Relaxed structures from a DFT study of the etch step (*NH)2(*O)Si(OH) + HF(g) → (*NH)2SiF(OH) + *OH (HF breaking the Si-O back bond, with a neighbouring group of the surface as the proton's relay) on amorphous Si2N2O with 1.7 NH2, 3.4 OH and 3.4 NH per nm²

They can include metastable forms, forms that only their symmetry keeps from distorting, and reference structures, such as a clean host or a free molecule. Many lattices were held, and may come from another functional. Learned potentials proposed many of the starting structures, and made any amorphous part.

A slab (1 F, 25 H, 38 N, 18 O and 35 Si atoms), relaxed in r2SCAN+rVV10 with the first 43 atoms held:
117
Lattice="10.922 0 0 0.0679 10.7905 0 0 0 25" pbc="T T F"
H 0.708 9.594 6
H 10.115 7.177 6.79
N 0.896 10.101 6.853
H 7.609 5.787 6.981
H 4.85 7.588 7.139
H 3.106 3.447 7.18
H 0.412 4.178 7.151
H 6.426 8.573 7.28
H 3.903 5.499 7.486
H 7.761 3.693 7.649
O 9.733 1.228 7.785
H 4.053 0.94 7.923
N 7.094 8.241 7.956
Si 10.594 10.637 7.956
N 2.712 3.195 8.079
Si 4.576 6.609 8.206
Si 7.427 6.565 8.23
Si 10.137 7.73 8.165
N 9.49 9.339 8.226
N 7.232 0.273 8.261
Si 1.631 9.395 8.302
H 3.095 9.39 8.338
N 7.762 3.069 8.437
Si 1.142 3.917 8.402
H 6.286 0.528 8.525
Si 8.35 1.501 8.583
N 0.922 7.84 8.628
Si 3.59 1.934 8.909
Si 7.85 9.495 8.861
N 6.018 6.035 9.082
N 8.939 6.819 9.06
N 0.775 10.541 9.269
N 3.588 7.161 9.469
O 0.424 2.97 9.571
N 1.164 5.246 9.554
Si 1.85 6.815 9.665
O 4.874 2.335 9.835
O 2.588 1.441 10.069
Si 8.107 3.356 10.133
N 8.503 1.684 10.305
N 9.365 4.446 10.44
Si 9.002 6.091 10.548
Si 0.161 4.258 10.594
Si 1.462 0.437 10.611
N 7.647 9.659 10.606
Si 6.159 5.457 10.718
N 6.689 3.826 10.953
Si 3.83 7.162 11.195
Si 7.766 0.541 11.25
Si 5.569 2.559 11.284
O 10.316 6.595 11.339
O 2.443 10.019 11.278
N 7.51 6.32 11.366
N 2.095 7.235 11.352
O 4.798 5.883 11.485
N 0.451 1.039 11.893
N 6.266 1.103 11.953
Si 1.788 8.758 12.061
N 0.121 9.089 12.059
O 4.381 8.367 12.153
O 4.589 3.305 12.288
N 0.375 4.016 12.348
Si 7.948 9.229 12.31
N 8.802 10.734 12.524
Si 10.388 7.649 12.59
Si 10.47 10.607 12.674
Si 0.829 2.416 12.893
Si 7.95 6.433 13.008
N 8.784 7.93 12.984
Si 5.907 0.218 13.447
N 2.439 2.315 13.382
N 6.619 9.374 13.404
Si 3.703 3.446 13.616
Si 10.665 5.064 13.713
N 8.904 5.176 13.741
N 2.305 8.641 13.719
Si 3.967 9.003 13.658
O 3.46 5.011 13.841
N 0.285 6.748 13.783
N 4.297 10.71 13.781
O 10.897 2.078 14.276
N 6.81 6.499 14.264
O 10.717 10.409 14.279
Si 3.238 1.192 14.446
H 3.002 5.39 14.632
O 6.604 1.049 14.683
Si 6.422 8.152 14.675
Si 1.385 7.652 14.779
N 4.367 2.476 14.894
O 6.78 3.754 14.936
Si 7.647 5.124 14.983
N 4.739 8.191 14.959
H 4.379 7.247 15.072
Si 0.328 0.777 15.229
N 0.332 4.469 15.203
Si 6 2.389 15.4
H 0.171 3.481 15.356
N 2.017 0.63 15.504
N 2.193 6.432 15.75
H 8.143 8.961 15.826
O 0.722 8.62 15.933
O 7.283 8.568 16.015
H 2.302 10.633 16.108
Si 1.033 5.349 16.453
H 2.79 6.864 16.453
H 9.532 0.948 16.628
N 8.137 5.46 16.604
O 10.493 0.917 16.656
H 0.343 8.091 16.653
H 7.807 6.363 16.938
N 6.313 2.182 17.07
H 9.921 5.927 17.08
H 7.926 4.738 17.284
O 10.846 6.199 17.298
H 6.256 1.232 17.415
F 1.819 4.396 17.448
H 5.839 2.794 17.72

A slab (1 F, 25 H, 38 N, 18 O and 35 Si atoms), relaxed in r2SCAN+rVV10 with the first 43 atoms held:
117
Lattice="10.922 0 0 0.0679 10.7905 0 0 0 25" pbc="T T F"
H 0.708 9.594 6
H 10.115 7.177 6.79
N 0.896 10.101 6.853
H 7.608 5.787 6.981
H 4.85 7.588 7.139
H 3.106 3.447 7.18
H 0.412 4.178 7.15
H 6.426 8.573 7.28
H 3.903 5.499 7.486
H 7.761 3.693 7.649
O 9.733 1.228 7.785
H 4.053 0.94 7.923
N 7.094 8.241 7.956
Si 10.594 10.637 7.956
N 2.712 3.195 8.079
Si 4.576 6.609 8.206
Si 7.427 6.565 8.23
Si 10.137 7.73 8.165
N 9.49 9.339 8.226
N 7.232 0.273 8.261
Si 1.631 9.395 8.302
H 3.095 9.39 8.338
N 7.762 3.068 8.436
Si 1.142 3.917 8.402
H 6.286 0.528 8.525
Si 8.35 1.5 8.583
N 0.922 7.84 8.628
Si 3.59 1.934 8.909
Si 7.85 9.495 8.861
N 6.018 6.035 9.082
N 8.939 6.819 9.06
N 0.775 10.541 9.269
N 3.588 7.161 9.469
O 0.424 2.97 9.571
N 1.164 5.246 9.554
Si 1.85 6.815 9.665
O 4.874 2.335 9.835
O 2.588 1.441 10.069
Si 8.107 3.356 10.133
N 8.503 1.684 10.304
N 9.365 4.446 10.44
Si 9.002 6.091 10.548
Si 0.161 4.258 10.594
Si 1.461 0.438 10.61
N 7.657 9.662 10.616
Si 6.161 5.458 10.72
N 6.689 3.825 10.953
Si 3.836 7.167 11.192
Si 7.772 0.54 11.257
Si 5.572 2.556 11.286
O 10.332 6.612 11.294
N 2.1 7.245 11.349
O 2.447 10.026 11.277
N 7.514 6.317 11.37
O 4.8 5.886 11.486
N 0.452 1.038 11.902
N 6.272 1.102 11.962
O 4.39 8.377 12.142
Si 1.802 8.765 12.062
N 0.135 9.099 12.094
O 4.59 3.304 12.287
N 0.385 4.02 12.342
Si 7.955 9.231 12.33
N 8.811 10.739 12.538
Si 10.399 7.638 12.561
Si 10.475 10.613 12.692
Si 0.835 2.427 12.879
Si 7.959 6.433 13.014
N 8.803 7.923 12.969
N 2.44 2.308 13.368
N 6.635 9.378 13.438
Si 5.917 0.22 13.465
Si 3.699 3.447 13.61
Si 10.673 5.059 13.714
N 8.919 5.171 13.731
N 0.317 6.718 13.719
N 2.318 8.642 13.717
Si 3.985 8.999 13.656
O 3.439 5.011 13.824
N 4.301 10.709 13.791
O 10.884 2.13 14.261
N 6.834 6.496 14.275
O 10.73 10.454 14.325
Si 3.243 1.197 14.443
H 3.009 5.392 14.625
O 6.597 1.071 14.693
Si 1.386 7.618 14.73
Si 6.445 8.141 14.704
N 4.35 2.483 14.897
O 6.703 3.788 14.871
N 4.748 8.177 14.945
Si 7.662 5.095 14.981
H 4.394 7.23 15.051
Si 0.334 0.875 15.241
N 0.33 4.523 15.239
Si 5.986 2.417 15.391
N 2.012 0.687 15.522
H 0.073 3.572 15.468
H 10.886 9.135 15.456
N 2.207 6.468 15.748
O 0.537 8.462 15.868
O 7.332 8.578 16.009
H 2.3 10.771 16.216
H 2.807 6.928 16.431
Si 1.072 5.384 16.49
N 8.129 5.289 16.597
H 7.568 7.836 16.581
H 9.538 0.881 16.652
O 10.498 0.965 16.667
H 9.043 5.662 16.84
N 6.315 2.25 17.061
H 7.892 4.529 17.223
H 10.933 7.152 17.204
H 6.344 1.305 17.418
F 1.833 4.359 17.426
O 0.051 6.213 17.461
H 5.811 2.837 17.711
